Relaxed structures: GaSb/In0.3125Al0.6875As0.0625Sb0.9375 on In0.3125Al0.6875As0.0625Sb0.9375(001)

Each layer is strained to the substrate's lattice, and an alloy is one quasirandom cell.

Bulk GaSb, strained in its (001) plane (GaSb), relaxed in r2SCAN+rVV10:
{"group": "I-4m2", "cell": {"a": 4.418, "c": 5.99}, "sites": [["Ga", "2a", 0, 0, 0], ["Sb", "2d", 0, 0.5, 0.75]]}

Bulk In0.3125Al0.6875As0.0625Sb0.9375, strained in its (001) plane (11 Al, 1 As, 5 In and 15 Sb atoms), relaxed in r2SCAN+rVV10:
32
Lattice="8.836 0 0 0 8.836 0 0 0 12.4822" pbc="T T T"
In 0.022 4.43 0.72
Al 4.4 4.43 0.712
Al 0.001 8.824 0.687
Al 4.417 8.824 0.68
Sb 2.198 8.754 2.242
Sb 6.635 8.833 2.163
Sb 6.542 4.418 2.266
Sb 2.296 4.503 2.347
In 2.196 2.194 3.924
In 6.635 2.174 3.901
Al 2.198 6.645 3.926
In 6.633 6.659 3.908
Sb 4.346 6.704 5.505
Sb 4.432 2.134 5.584
Sb 8.815 2.233 5.646
Sb 0.062 6.605 5.569
Al 0.003 8.821 7.083
Al 4.414 8.817 7.093
In 4.499 4.438 7.167
Al 8.737 4.435 7.18
Sb 2.218 -0.001 8.602
Sb 6.62 8.822 8.597
Sb 2.12 4.42 8.689
As 6.716 4.427 8.683
Al 2.215 2.189 10.14
Al 6.633 2.292 10.057
Al 6.634 6.539 10.055
Al 2.216 6.648 10.14
Sb 8.83 2.136 11.597
Sb 4.431 2.228 11.646
Sb 4.442 6.607 11.627
Sb 8.821 6.701 11.578

A superlattice of the two layers (15 Al, 1 As, 24 Ga, 9 In and 47 Sb atoms), relaxed in r2SCAN:
96
Lattice="8.836 0 0 0 8.836 0 0 0 36.695" pbc="T T T"
Ga 0.02 4.439 0.788
Ga 4.402 4.437 0.797
Ga 0.019 8.818 0.802
Ga 4.403 8.817 0.839
Sb 2.209 4.422 2.307
Sb 6.631 4.439 2.268
Sb 2.203 8.833 2.325
Sb 6.637 8.817 2.288
Ga 2.206 2.213 3.793
Ga 6.63 2.213 3.756
Ga 2.206 6.624 3.802
Ga 6.63 6.624 3.791
Sb 4.426 2.211 5.266
Sb 8.828 2.213 5.27
Sb 4.421 6.626 5.281
Sb 8.834 6.624 5.285
Ga 4.421 0.003 6.764
Ga 8.833 0.003 6.764
Ga 4.421 4.416 6.766
Ga 8.833 4.416 6.766
Sb 2.207 0.003 8.254
Sb 6.628 0.001 8.257
Sb 2.206 4.416 8.251
Sb 6.629 4.417 8.255
Ga 2.205 2.212 9.744
Ga 6.629 2.212 9.743
Ga 2.206 6.625 9.744
Ga 6.628 6.625 9.743
Sb 4.419 2.217 11.223
Sb 8.833 2.211 11.239
Sb 4.42 6.62 11.228
Sb 8.832 6.625 11.242
Ga 4.42 0.003 12.695
Ga 8.831 0.003 12.73
Ga 4.42 4.415 12.728
Ga 8.83 4.415 12.739
Sb 2.228 0.002 14.186
Sb 6.604 0.008 14.206
Sb 2.212 4.415 14.217
Sb 6.619 4.411 14.239
Ga 2.227 2.195 15.692
Ga 6.602 2.195 15.734
Ga 2.227 6.64 15.681
Ga 6.603 6.643 15.701
Sb 0.006 6.703 17.132
Sb 0.02 2.132 17.166
Sb 4.405 6.631 17.224
Sb 4.389 2.206 17.257
Al 0.03 8.82 18.728
In 0.022 4.431 18.759
Al 4.389 4.433 18.757
Al 4.382 8.821 18.766
Sb 6.643 8.831 20.181
Sb 6.539 4.419 20.295
Sb 2.185 8.75 20.323
Sb 2.29 4.507 20.392
In 6.638 2.169 21.924
In 6.636 6.663 21.934
In 2.19 2.2 21.969
Al 2.193 6.637 21.977
Sb 4.35 6.706 23.533
Sb 4.436 2.131 23.609
Sb 0.055 6.602 23.603
Sb 8.808 2.234 23.677
Al 0.001 8.821 25.103
Al 4.416 8.818 25.115
In 4.5 4.437 25.183
Al 8.733 4.434 25.204
Sb 2.215 8.835 26.613
Sb 6.622 8.822 26.61
Sb 2.12 4.419 26.699
As 6.716 4.426 26.696
Al 2.213 2.188 28.143
Al 6.637 2.293 28.059
Al 6.637 6.538 28.055
Al 2.214 6.648 28.143
Sb 8.829 2.133 29.597
Sb 4.435 2.23 29.631
Sb 4.446 6.606 29.611
Sb 8.819 6.703 29.577
Al 4.43 8.824 31.127
In 0.025 4.429 31.194
Al 4.404 4.43 31.168
Al 8.831 8.823 31.166
Sb 6.621 8.833 32.64
Sb 6.537 4.418 32.726
Sb 2.221 8.752 32.67
Sb 2.309 4.503 32.801
In 2.227 2.176 34.348
In 6.611 2.182 34.371
Al 2.231 6.661 34.353
In 6.613 6.651 34.376
Sb 0.008 2.204 36.037
Sb 0.09 6.635 35.956
Sb 4.333 6.651 35.995
Sb 4.412 2.188 36.074
